Relaxed surfaces of In3Te2 (R-3m)

Miller indices refer to the conventional cell with roughly a = 4.2 Å, c = 36.0 Å. A slab's termination, or an adsorbate's site, needn't be the most stable one. Unless it was free, the lattice is the bulk crystal's, which may come from another functional.

A (0001) slab (3 In and 2 Te atoms), relaxed in r2SCAN with the first atom held:
5
Lattice="4.2201 0 0 -2.11 3.6547 0 0 0 22.7991" pbc="T T F"
In 0 2.436 11.4
Te 0 0 7.178
In 0 2.436 8.616
In 0 2.436 14.184
Te 2.11 1.218 15.621

A (10-17) slab (15 In and 10 Te atoms), relaxed in r2SCAN with the first 11 atoms held:
25
Lattice="4.2201 0 0 -2.11 14.8075 0 0 0 29.1709" pbc="T T F"
In 2.11 6.388 11.598
Te 0 2.229 13.038
In 0 10.772 12.98
Te 2.11 12.653 13.146
In 2.11 4.109 13.203
In 0 8.493 14.585
Te 2.11 4.334 16.025
In 2.11 12.877 15.968
Te 0 14.757 16.133
In 0 6.214 16.191
In 2.11 10.598 17.573
In 0 13.13 7.789
Te 2.11 6.444 7.917
In 0 5.256 9.599
Te 2.11 0.524 9.738
In 2.11 8.559 9.924
Te 0 10.474 10.014
In 0 2.389 10.079
In 0 14.597 19.092
Te 0 6.512 19.157
In 2.11 8.428 19.247
Te 0 1.655 19.433
In 0 11.73 19.572
Te 2.11 10.543 21.254
In 0 3.856 21.382

A (10-14) slab (15 In and 10 Te atoms), relaxed in r2SCAN with the first 11 atoms held:
25
Lattice="4.2201 0 0 0 13.0494 0 0 0 29.9835" pbc="T T F"
In 2.11 1.365 11.601
Te 0 10.036 12.051
In 2.11 11.828 12.643
In 0 5.316 13.951
Te 2.11 7.108 14.542
In 0 2.729 14.992
Te 2.11 11.4 15.441
In 0 0.143 16.033
In 2.11 6.681 17.341
Te 0 8.473 17.933
In 2.11 4.094 18.382
Te 2.11 4.43 7.627
In 0 2.512 7.823
Te 2.11 9.533 7.835
In 0 10.565 9.22
In 0 0.334 9.667
In 2.11 3.977 10.517
Te 0 5.764 11.14
Te 0 12.745 18.844
In 2.11 1.482 19.466
In 0 5.125 20.317
In 0 7.943 20.763
Te 2.11 8.975 22.149
In 0 2.947 22.161
Te 2.11 1.029 22.356

A (1 0 -1 10) slab (18 In and 12 Te atoms), relaxed in r2SCAN with the first 18 atoms held:
30
Lattice="4.2201 0 0 0 17.1741 0 0 0 31.5033" pbc="T T F"
Te 0 12.356 11.453
In 0 1.619 11.888
Te 0 8.057 12.322
In 2.11 6.177 12.486
In 0 16.828 13.865
Te 2.11 14.948 14.029
In 2.11 4.212 14.464
Te 2.11 10.65 14.898
In 0 8.77 15.062
In 2.11 2.247 16.441
Te 0 0.367 16.605
In 0 6.804 17.04
Te 0 13.242 17.474
In 2.11 11.362 17.638
In 0 4.839 19.017
Te 2.11 2.959 19.181
In 2.11 9.397 19.616
Te 2.11 15.835 20.05
Te 0 2.717 7.086
In 2.11 0.998 8.014
Te 2.11 5.449 9.729
In 0 3.566 9.862
In 2.11 16.86 10.575
In 2.11 14.102 11.283
In 0 14.088 20.22
In 0 11.33 20.928
In 2.11 7.451 21.641
Te 0 5.567 21.774
In 0 10.019 23.49
Te 2.11 8.299 24.417
